Relaxed surfaces of SrPtH3 (C2/c)

Miller indices refer to the conventional cell with roughly a = 7.9 Å, b = 10.2 Å, c = 6.7 Å, beta = 109.4°. A slab's termination, or an adsorbate's site, needn't be the most stable one. Unless it was free, the lattice is the bulk crystal's, which may come from another functional.

A (001) slab (24 H, 8 Pt and 8 Sr atoms), relaxed in r2SCAN+rVV10:
40
Lattice="6.4351 0 0 -1.649 6.2203 0 0 0 27.997" pbc="T T F"
H 2.593 3.682 8.025
H 4.214 0.998 8.342
H 0.404 3.181 8.315
Sr 1.735 1.065 8.986
Pt 1.408 4.331 8.969
Pt 4.77 0.094 9.627
Sr 4.621 3.464 9.55
H 5.929 1.287 9.938
H 0.218 4.985 9.901
H 2.398 2.758 10.833
H 3.623 5.347 10.858
H 1.948 0.566 11.508
H -0.634 3.334 11.697
Pt 3.001 1.762 11.99
Sr 1.476 4.613 12.302
Sr 6.103 0.98 12.389
Pt 4.623 3.79 12.776
H 3.652 0.803 13.181
H -0.88 5.12 13.191
H 3.458 4.141 13.87
H 1.328 2.08 14.127
H 5.666 1.1 14.806
H 1.134 5.417 14.816
Pt 0.163 2.43 15.221
Sr -1.317 5.24 15.608
Sr 3.31 1.608 15.695
Pt 1.785 4.458 16.007
H 5.42 2.886 16.3
H 2.838 5.655 16.489
H 1.163 0.874 17.139
H 2.388 3.462 17.164
H 4.568 1.235 18.096
H -1.142 4.934 18.059
Sr 0.165 2.757 18.447
Pt 0.016 6.126 18.37
Pt 3.378 1.889 19.028
Sr 3.051 5.155 19.011
H 4.382 3.039 19.682
H 0.572 5.222 19.655
H 2.193 2.538 19.972

A (22-1) slab (48 H, 16 Pt and 16 Sr atoms), relaxed in r2SCAN+rVV10:
80
Lattice="6.4351 0 0 1.9986 13.0114 0 0 0 27.1351" pbc="T T F"
H 1.468 7.441 7.706
H 2.815 2.404 8.14
H 3.641 7.089 8.123
H 5.373 10.264 8.089
H 1.162 0.81 8.203
H 5.046 4.079 8.327
Sr 5.176 1.552 8.668
Pt 2.551 8.202 8.672
Pt 6.401 11.289 8.867
Sr 2.574 4.76 9.013
H 1.466 9.398 9.066
Sr 3.286 11.419 9.055
Sr 5.854 7.919 9.27
Pt 2.167 1.481 9.367
H 6.947 3.373 9.55
H 3.654 8.992 9.608
H 7.434 12.333 9.613
Pt 5.857 4.598 9.693
H 4.743 5.806 9.885
H 1.646 6.666 10.376
H 1.594 0.508 10.556
H 4.895 1.279 11.117
Pt 3.81 2.524 11.313
H 2.136 11.175 11.325
H 6.279 9.45 11.351
H 2.724 3.746 11.47
H 4.581 7.849 11.501
Pt 1.037 5.722 11.587
Sr 2.283 8.756 11.806
Sr 6.102 11.929 11.853
Sr 0.722 2.294 12.145
Sr 4.438 5.576 12.356
H 4.755 3.11 12.563
Pt 5.661 8.523 12.587
H 4.056 10.562 12.594
Pt 2.957 11.775 12.643
H 2.105 6.402 12.688
H 6.788 4.788 12.769
H 8.265 12.997 12.81
H 3.026 0.774 13.29
H 5.152 7.595 13.845
H 1.912 8.383 14.325
H 6.074 1.967 14.447
H 1.39 3.58 14.366
Pt 7.22 9.605 14.492
H 6.121 10.818 14.541
Pt 4.516 12.857 14.548
H 3.424 5.258 14.572
Sr 3.741 2.792 14.779
Sr 1.022 6.074 14.99
Sr 4.075 9.451 15.282
Sr 7.894 12.623 15.329
Pt 0.707 2.646 15.548
H 3.598 0.519 15.634
H 5.455 4.622 15.665
Pt 4.369 5.845 15.823
H 1.606 10.205 15.81
H 3.898 11.93 15.784
H 3.283 7.089 16.018
H 6.584 7.86 16.579
H 6.533 1.703 16.759
H 3.436 2.563 17.251
Pt 2.321 3.77 17.442
H 2.743 9.046 17.522
H 6.524 12.388 17.527
H 1.232 4.995 17.585
Pt 6.011 6.887 17.768
Sr 2.325 0.449 17.865
Sr 5.605 3.608 18.122
Sr 6.892 9.961 18.08
H 2.276 11.981 18.069
Pt 3.776 10.091 18.268
Pt 5.627 0.167 18.463
Sr 3.002 6.816 18.467
H 3.133 4.289 18.808
H 7.016 7.558 18.932
H 4.537 1.279 19.012
H 5.364 5.965 18.995
H 4.804 11.115 19.046
H 0.275 0.927 19.429

A (11-1) slab (36 H, 12 Pt and 12 Sr atoms), relaxed in r2SCAN+rVV10:
60
Lattice="6.4351 0 0 -3.0428 7.7508 0 0 0 29.904" pbc="T T F"
H -2.788 7.703 7.566
H 0.08 2.194 8.167
Sr 4.289 0.645 8.29
H 1.472 5.966 8.263
H 3.32 3.031 8.378
Pt 1.091 0.963 8.617
Sr 3.884 5.585 8.915
H -0.214 4.703 8.99
H -0.915 7.524 9.101
Pt 0.861 5.684 9.787
Pt 2.73 2.719 9.89
Sr -0.31 2.879 10.644
H 3.796 3.787 10.627
H 4.439 0.855 10.871
Pt 2.513 7.429 11.113
H 2.054 2.34 11.344
H 0.301 5.303 11.282
H 3.626 6.221 11.326
Sr -0.639 7.56 11.933
H 0.056 0.754 11.993
H 5.003 3.432 12.8
Sr 2.621 4.383 12.859
H -1.637 5.707 13.377
H 2.975 1.904 13.461
H 1.656 6.667 13.492
Pt -0.513 4.519 13.68
H 1.242 0.464 14.137
Sr 5.363 1.373 14.119
H 0.606 3.389 14.078
Pt 2.307 1.488 14.923
Pt 1.085 6.263 14.981
H 2.786 4.362 15.826
Sr -1.971 6.378 15.785
H 2.15 7.286 15.767
Pt 3.905 3.232 16.224
H 1.737 1.084 16.412
H 0.417 5.847 16.443
H 5.03 2.044 16.527
Sr 0.771 3.367 17.045
H -1.611 4.318 17.104
H 3.337 6.996 17.911
Sr 4.032 0.191 17.971
H -0.233 1.529 18.578
H 3.091 2.448 18.622
H 1.338 5.411 18.56
Pt 0.879 0.322 18.791
H -1.047 6.896 19.033
H -0.404 3.963 19.277
Sr 3.703 4.872 19.26
Pt 0.662 5.032 20.014
Pt 2.531 2.067 20.117
H 4.308 0.227 20.803
H 3.606 3.048 20.914
Sr -0.491 2.166 20.989
Pt 2.301 6.788 21.287
H 0.072 4.72 21.526
H 1.92 1.785 21.641
Sr -0.896 7.106 21.614
H 3.312 5.557 21.737
H 6.18 0.048 22.338

A (11-2) slab (48 H, 16 Pt and 16 Sr atoms), relaxed in r2SCAN+rVV10 with the first 36 atoms held:
80
Lattice="6.4351 0 0 1.7433 12.3942 0 0 0 29.9208" pbc="T T F"
Sr 0.779 3.934 12.262
H 5.007 2.506 12.361
Pt 5.868 11.06 12.414
H 1.728 1.585 12.623
H 6.925 12.322 12.711
H 1.347 6.442 12.812
H 5.389 8.065 12.792
Sr 2.805 11.492 13.079
Sr 3.725 6.236 13.643
H 7.575 9.664 13.929
H 5.182 11.287 13.91
H 6.039 5.406 14.01
H 3.059 3.749 14.099
Pt 7.097 6.668 14.307
H 6.214 2.828 14.361
Sr 4.007 1.401 14.459
H 6.398 0.52 14.797
Pt 2.251 8.798 14.774
Pt 0.886 1.871 15.147
H 3.174 10.149 15.124
Sr 5.565 9.268 15.461
Pt 2.475 4.001 15.613
H 3.358 7.841 15.56
H 6.514 6.92 15.822
H 3.533 5.263 15.91
H 1.997 1.005 15.992
H 6.134 11.776 16.011
Sr 5.848 4.433 16.278
Sr 2.076 11.571 16.842
H 4.183 2.604 17.129
H 1.79 4.227 17.109
H 4.39 10.741 17.21
H 1.41 9.084 17.298
Pt 5.448 12.003 17.507
H 4.565 8.162 17.56
Sr 2.358 6.735 17.659
H 4.857 4.647 7.953
H 1.825 5.526 8.043
H 5.023 2.351 8.296
Sr 2.568 3.212 8.615
Pt 5.849 3.701 8.898
Pt 0.978 5.876 9.411
H 1.867 7.285 9.456
H 2.846 0.978 9.584
Sr 4.276 6.334 9.743
H 0.441 2.805 9.82
Sr 5.268 0.914 10.369
H 1.179 0.105 10.798
H 2.802 4.451 10.828
H 6.539 6.217 10.762
H 6.482 10.766 10.916
Pt 2.26 1.328 11.101
H 3.244 9.879 11.073
Pt 3.91 3.496 11.579
H 3.38 7.569 11.61
Sr 7.476 8.45 11.558
H 4.813 4.862 11.886
Pt 4.29 8.935 11.945
Pt 5.282 1.734 17.976
H 4.759 5.807 18.035
H 6.192 3.099 18.311
Pt 5.662 7.173 18.342
Sr 2.096 2.219 18.363
H 6.328 0.79 18.848
Pt 7.312 9.341 18.82
H 4.834 12.297 19.005
H 6.77 6.218 19.093
H 1.958 10.564 19.123
H 3.034 4.452 19.159
Sr 4.304 9.754 19.552
H 2.696 7.864 20.101
Sr 5.297 4.334 20.178
H 6.726 9.69 20.337
H 1.27 3.383 20.465
Pt 2.159 4.793 20.51
Pt 3.723 6.968 21.023
Sr 7.004 7.456 21.306
H 4.549 8.318 21.625
H 1.312 5.143 21.878
H 4.715 6.022 21.968
